Relaxed crystal structures

LuAl3C3 (Pbca), relaxed in r2SCAN+rVV10:
{"group": "Pbca", "cell": {"a": 6.769, "b": 5.859, "c": 17.005}, "sites": [["Lu", "8c", 0.125, 0.2487, -0.001], ["Al", "8c", 0.1247, 0.5826, 0.2606], ["Al", "8c", 0.1325, 0.9114, 0.1328], ["Al", "8c", 0.1174, 0.9212, 0.368], ["C", "8c", 0.1252, 0.9161, 0.2503], ["C", "8c", 0.1269, 0.583, 0.0865], ["C", "8c", 0.1237, 0.5832, 0.4054]]}
